Relaxed crystal structures

Ba2LaFe3O8 (P4/mmm), relaxed in r2SCAN+U:
{"group": "P4/mmm", "cell": {"a": 3.978, "c": 11.974}, "sites": [["La", "1d", 0.5, 0.5, 0.5], ["Ba", "2h", 0.5, 0.5, 0.1589], ["Fe", "1a", 0, 0, 0], ["Fe", "2g", 0, 0, 0.3315], ["O", "2g", 0, 0, 0.1787], ["O", "4i", 0, 0.5, 0.3721], ["O", "2f", 0, 0.5, 0]]}

Ba2LaFe3O8 (P4/mmm), relaxed in r2SCAN:
{"group": "P4/mmm", "cell": {"a": 3.969, "c": 11.913}, "sites": [["La", "1d", 0.5, 0.5, 0.5], ["Ba", "2h", 0.5, 0.5, 0.16], ["Fe", "1a", 0, 0, 0], ["Fe", "2g", 0, 0, 0.3321], ["O", "2g", 0, 0, 0.1791], ["O", "4i", 0, 0.5, 0.3712], ["O", "2f", 0, 0.5, 0]]}

BaLa2Fe2O7 (P42/mnm), relaxed in r2SCAN+U:
{"group": "P4_2/mnm", "cell": {"a": 5.594, "c": 20.711}, "sites": [["Ba", "4f", 0.2538, 0.2538, 0], ["La", "8j", 0.2601, 0.2601, 0.1821], ["Fe", "8j", 0.2523, 0.2523, 0.4044], ["O", "4g", 0.7621, 0.2379, 0], ["O", "8j", 0.2213, 0.2213, 0.2944], ["O", "8h", 0, 0.5, 0.1056], ["O", "4e", 0, 0, 0.1117], ["O", "4e", 0, 0, 0.4008]]}

Ba4La8Fe8O29 (P2), relaxed in r2SCAN+U:
{"group": "P2", "cell": {"a": 5.602, "b": 5.602, "c": 20.8, "beta": 90.44}, "sites": [["Ba", "2e", 0.2445, 0, 0.2509], ["Ba", "2e", 0.2585, 0.4965, 0.748], ["La", "2e", 0.251, 0.0015, 0.4324], ["La", "2e", 0.2514, 0.9971, 0.0665], ["La", "2e", 0.2546, 0.4948, 0.5675], ["La", "2e", 0.2619, 0.4853, 0.9286], ["Fe", "2e", 0.2404, 0.4982, 0.1584], ["Fe", "2e", 0.2445, 0.4997, 0.3476], ["Fe", "2e", 0.253, 0.9969, 0.6533], ["Fe", "2e", 0.2578, 0.9967, 0.8446], ["O", "1a", 0, 0.6986, 0], ["O", "2e", 0.0042, 0.2482, 0.6436], ["O", "2e", 0.0044, 0.7481, 0.6415], ["O", "2e", 0.0071, 0.7477, 0.8568], ["O", "2e", 0.008, 0.2471, 0.8535], ["O", "2e", 0.2377, 0.5052, 0.2524], ["O", "2e", 0.2515, 0.992, 0.7487], ["O", "2e", 0.2535, 0.4929, 0.4554], ["O", "2e", 0.2561, 0.0043, 0.5443], ["O", "2e", 0.2774, 0.4635, 0.0492], ["O", "2e", 0.2964, 0.0426, 0.9515], ["O", "2e", 0.4863, 0.246, 0.1525], ["O", "2e", 0.4924, 0.746, 0.1456], ["O", "2e", 0.4962, 0.2483, 0.355], ["O", "2e", 0.4964, 0.7482, 0.3567]]}

Ba2Ca2LaFe5O13 (Ima2), relaxed in r2SCAN+U:
{"group": "Ima2", "cell": {"a": 38.761, "b": 5.618, "c": 5.567}, "sites": [["La", "4a", 0, 0, 0.5008], ["Ba", "8c", 0.1053, 0.0029, 0.5006], ["Ca", "8c", 0.1947, 0.0289, 0.4872], ["Fe", "8c", 0.0524, -0.002, 0.0008], ["Fe", "8c", 0.1576, -0.0025, -0.0007], ["Fe", "4b", 0.25, 0.923, 0.939], ["O", "8c", 0.0403, 0.25, 0.2508], ["O", "8c", 0.0391, 0.75, 0.2508], ["O", "8c", 0.0996, 0.9877, 0.0011], ["O", "8c", 0.1534, 0.2526, 0.249], ["O", "8c", 0.1598, 0.7484, 0.2488], ["O", "8c", 0.2089, 0.0644, 0.024], ["O", "4b", 0.25, 0.8808, 0.5953]]}

BaCaFe2O5 (P4/mmm), relaxed in r2SCAN+U:
{"group": "P4/mmm", "cell": {"a": 3.914, "c": 7.487}, "sites": [["Ba", "1a", 0, 0, 0], ["Ca", "1b", 0, 0, 0.5], ["Fe", "2h", 0.5, 0.5, 0.2564], ["O", "1c", 0.5, 0.5, 0], ["O", "4i", 0, 0.5, 0.299]]}

Ba3CaLaFe5O13 (P4/mmm), relaxed in r2SCAN+U:
{"group": "P4/mmm", "cell": {"a": 5.589, "c": 19.552}, "sites": [["La", "2g", 0, 0, 0.3005], ["Ca", "2h", 0.5, 0.5, 0.2997], ["Ba", "2g", 0, 0, 0.0972], ["Ba", "2h", 0.5, 0.5, 0.0985], ["Ba", "1b", 0, 0, 0.5], ["Ba", "1d", 0.5, 0.5, 0.5], ["Fe", "2f", 0, 0.5, 0], ["Fe", "4i", 0, 0.5, 0.2044], ["Fe", "4i", 0, 0.5, 0.4025], ["O", "4j", 0.2499, 0.2499, 0], ["O", "4i", 0, 0.5, 0.1105], ["O", "8r", 0.2511, 0.2511, 0.2296], ["O", "8r", 0.2505, 0.2505, 0.3867], ["O", "2e", 0, 0.5, 0.5]]}

Ba4CaLaFe6O16 (P4/mmm), relaxed in r2SCAN+U:
{"group": "P4/mmm", "cell": {"a": 5.567, "c": 11.815}, "sites": [["La", "1b", 0, 0, 0.5], ["Ca", "1d", 0.5, 0.5, 0.5], ["Ba", "2g", 0, 0, 0.168], ["Ba", "2h", 0.5, 0.5, 0.1708], ["Fe", "2f", 0, 0.5, 0], ["Fe", "4i", 0, 0.5, 0.3347], ["O", "4j", 0.2499, 0.2499, 0], ["O", "4i", 0, 0.5, 0.1761], ["O", "8r", 0.2509, 0.2509, 0.3703]]}

Ba2CaLaFe4O10 (Pmmm), relaxed in r2SCAN+U:
{"group": "Pmmm", "cell": {"a": 5.589, "b": 5.597, "c": 7.596}, "sites": [["Ba", "1a", 0, 0, 0], ["Ba", "1f", 0.5, 0.5, 0], ["Ca", "1c", 0, 0, 0.5], ["La", "1h", 0.5, 0.5, 0.5], ["Fe", "2r", 0, 0.5, 0.265], ["Fe", "2s", 0.5, 0, 0.2509], ["O", "1b", 0.5, 0, 0], ["O", "1e", 0, 0.5, 0], ["O", "8A", 0.2527, 0.2461, 0.2974]]}

Ba3CaLa2Fe6O16 (P4mm), relaxed in r2SCAN+U:
{"group": "P4mm", "cell": {"a": 5.583, "c": 11.731}, "sites": [["La", "1a", 0, 0, 0.497], ["Ca", "1b", 0.5, 0.5, 0.4934], ["Ba", "1a", 0, 0, 0.1675], ["La", "1b", 0.5, 0.5, 0.1407], ["Ba", "1a", 0, 0, 0.8323], ["Ba", "1b", 0.5, 0.5, 0.8213], ["Fe", "2c", 0.5, 0, -0.0042], ["Fe", "2c", 0.5, 0, 0.333], ["Fe", "2c", 0.5, 0, 0.6615], ["O", "4d", 0.2577, 0.2577, 0.0048], ["O", "2c", 0.5, 0, 0.1747], ["O", "2c", 0.5, 0, 0.8213], ["O", "4d", 0.2512, 0.2512, 0.3669], ["O", "4d", 0.2508, 0.2508, 0.6275]]}

Ba4CaLaFe6O16 (P4/mmm), relaxed in r2SCAN+U:
{"group": "P4/mmm", "cell": {"a": 3.939, "c": 23.731}, "sites": [["La", "1c", 0.5, 0.5, 0], ["Ca", "1d", 0.5, 0.5, 0.5], ["Ba", "2h", 0.5, 0.5, 0.1733], ["Ba", "2h", 0.5, 0.5, 0.3407], ["Fe", "2g", 0, 0, 0.086], ["Fe", "2g", 0, 0, 0.2571], ["Fe", "2g", 0, 0, 0.4219], ["O", "4i", 0, 0.5, 0.0649], ["O", "2g", 0, 0, 0.1632], ["O", "4i", 0, 0.5, 0.254], ["O", "2g", 0, 0, 0.3424], ["O", "4i", 0, 0.5, 0.4367]]}

Ba4CaLaFe6O16 (P1), relaxed in r2SCAN+U:
{"group": "P1", "cell": {"a": 5.579, "b": 5.646, "c": 12.266, "alpha": 91.78, "beta": 90.02, "gamma": 90.18}, "sites": [["Ba", "1a", 0, 0, 0], ["Ba", "1a", 0.0004, 0.0473, 0.6358], ["Ba", "1a", 0.4986, 0.4924, 0.005], ["Ba", "1a", 0.4996, 0.541, 0.6475], ["Ca", "1a", 0.9898, 0.0172, 0.3149], ["La", "1a", 0.5006, 0.5197, 0.326], ["Fe", "1a", 0.4949, 0.0636, 0.8056], ["Fe", "1a", 0.5, 0.0122, 0.1786], ["Fe", "1a", 0.5004, 0.0348, 0.4835], ["Fe", "1a", 0.9959, 0.4757, 0.8386], ["Fe", "1a", 0.9988, 0.5045, 0.1614], ["Fe", "1a", 0.9997, 0.5277, 0.4657], ["O", "1a", 0.0033, 0.5369, 0.9921], ["O", "1a", 0.0312, 0.6379, 0.7135], ["O", "1a", 0.2108, 0.2258, 0.8266], ["O", "1a", 0.2468, 0.7804, 0.4596], ["O", "1a", 0.2534, 0.3001, 0.492], ["O", "1a", 0.2532, 0.7603, 0.1835], ["O", "1a", 0.2551, 0.2481, 0.1541], ["O", "1a", 0.501, 0.0036, 0.6518], ["O", "1a", 0.519, 0.0818, 0.3287], ["O", "1a", 0.5308, 0.9054, 0.9318], ["O", "1a", 0.7109, 0.3138, 0.8171], ["O", "1a", 0.7425, 0.7561, 0.1813], ["O", "1a", 0.7461, 0.2451, 0.1474], ["O", "1a", 0.75, 0.3018, 0.4969], ["O", "1a", 0.7526, 0.7775, 0.464], ["O", "1a", 0.9895, 0.4524, 0.3161]]}

Ba4CaLaFe6O16 (Pmmm), relaxed in r2SCAN+U:
{"group": "Pmmm", "cell": {"a": 7.878, "b": 3.945, "c": 11.781}, "sites": [["La", "1g", 0, 0.5, 0.5], ["Ca", "1h", 0.5, 0.5, 0.5], ["Ba", "2r", 0, 0.5, 0.1703], ["Ba", "2t", 0.5, 0.5, 0.1683], ["Fe", "2i", 0.2502, 0, 0], ["Fe", "4w", 0.2577, 0, 0.335], ["O", "1a", 0, 0, 0], ["O", "1b", 0.5, 0, 0], ["O", "2k", 0.2497, 0.5, 0], ["O", "4w", 0.2504, 0, 0.1764], ["O", "2q", 0, 0, 0.3706], ["O", "2s", 0.5, 0, 0.3705], ["O", "4x", 0.252, 0.5, 0.3702]]}
